Relaxed structures: Im-3m Ta(100) on Fm-3m Cs2PbCl6(100)

5 cells of Ta(100) on 1 of Cs2PbCl6(100), with [012] along [011]; the film is strained by −0.4% and −0.4% in the plane and +0.7% along its normal. The learned potential PET-MAD placed the film on the substrate, for up to three pairs of terminations. DFT then relaxed up to 6 Å on each side of the interface, with the rest of the substrate held and the rest of the film rigid, and the same atoms of each slab alone.

The interface (Cl24Cs8Pb4Ta35), relaxed in r2SCAN+rVV10:
71
Lattice="7.3373 0 0 0 7.3373 0 0 0 46.08" pbc="T T F"
Cl 3.666 3.662 6.569
Cs 3.661 7.33 6.872
Cl 1.885 1.861 9.149
Cl 5.452 1.857 9.147
Pb 3.671 3.663 9.132
Cl 1.885 5.463 9.147
Cl 5.454 5.464 9.144
Cs 0.005 3.665 11.74
Cl 3.673 3.666 11.672
Cs 3.672 7.333 11.807
Cl 7.335 7.334 11.842
Pb 0 0 14.386
Cl 1.799 1.799 14.386
Cl 5.538 1.799 14.386
Cl 1.799 5.538 14.386
Cl 5.538 5.538 14.386
Cl 0 0 16.93
Cs 3.669 0 16.98
Cs 0 3.669 16.98
Cl 3.669 3.669 17.03
Cl 1.87 1.87 19.574
Cl 5.468 1.87 19.574
Pb 3.669 3.669 19.574
Cl 1.87 5.468 19.574
Cl 5.468 5.468 19.574
Cl 7.328 7.336 22.033
Cs 0.001 3.675 22.127
Cl 3.674 3.673 22.121
Cs 3.678 0.003 22.213
Pb 0.014 0.018 24.572
Cl 1.915 1.878 24.784
Cl 5.43 1.843 24.912
Cl 1.953 5.541 24.874
Cl 5.457 5.5 24.878
Cs 0.061 3.682 26.675
Cl 0.133 0.06 27.813
Ta 1.52 0.757 29.838
Ta 6.08 6.728 29.836
Ta 4.544 2.275 29.98
Ta 3.051 5.208 29.977
Ta 0.132 3.743 30.059
Ta 3.8 0.074 31.355
Ta 6.736 1.533 31.416
Ta 2.337 2.986 31.382
Ta 5.262 4.5 31.379
Ta 0.864 5.953 31.416
Ta 1.603 0.81 33.045
Ta 4.524 2.27 33.037
Ta 0.132 3.743 33.044
Ta 3.078 5.217 33.037
Ta 5.998 6.676 33.044
Ta 3.801 0.075 34.765
Ta 6.736 1.542 34.765
Ta 2.333 3.01 34.765
Ta 5.268 4.477 34.765
Ta 0.866 5.945 34.765
Ta 1.598 0.808 36.451
Ta 4.533 2.275 36.451
Ta 0.131 3.743 36.451
Ta 3.066 5.21 36.451
Ta 6 6.678 36.451
Ta 3.796 0.074 38.122
Ta 6.731 1.542 38.122
Ta 2.329 3.009 38.122
Ta 5.264 4.477 38.122
Ta 0.861 5.944 38.122
Ta 1.593 0.809 39.574
Ta 4.528 2.276 39.574
Ta 0.126 3.744 39.574
Ta 3.061 5.211 39.574
Ta 5.995 6.679 39.574

The strained slab of Im-3m Ta(100) alone (Ta35), relaxed in r2SCAN+rVV10:
35
Lattice="7.3373 0 0 0 7.3373 0 0 0 23.04" pbc="T T F"
Ta 1.605 0.816 6.71
Ta 4.54 2.284 6.71
Ta 0.137 3.751 6.71
Ta 3.072 5.219 6.71
Ta 6.007 6.686 6.71
Ta 3.807 0.083 8.14
Ta 6.741 1.55 8.14
Ta 2.339 3.017 8.14
Ta 5.274 4.485 8.14
Ta 0.872 5.952 8.14
Ta 1.606 0.816 9.785
Ta 4.541 2.284 9.785
Ta 0.138 3.751 9.785
Ta 3.073 5.218 9.785
Ta 6.008 6.686 9.785
Ta 3.807 0.082 11.516
Ta 6.742 1.55 11.516
Ta 2.34 3.017 11.516
Ta 5.275 4.484 11.516
Ta 0.872 5.952 11.516
Ta 1.605 0.815 13.202
Ta 4.54 2.283 13.202
Ta 0.137 3.75 13.202
Ta 3.072 5.218 13.202
Ta 6.007 6.685 13.202
Ta 3.803 0.082 14.873
Ta 6.738 1.549 14.873
Ta 2.335 3.017 14.873
Ta 5.27 4.484 14.873
Ta 0.868 5.952 14.873
Ta 1.6 0.816 16.325
Ta 4.535 2.284 16.325
Ta 0.132 3.751 16.325
Ta 3.067 5.218 16.325
Ta 6.002 6.686 16.325
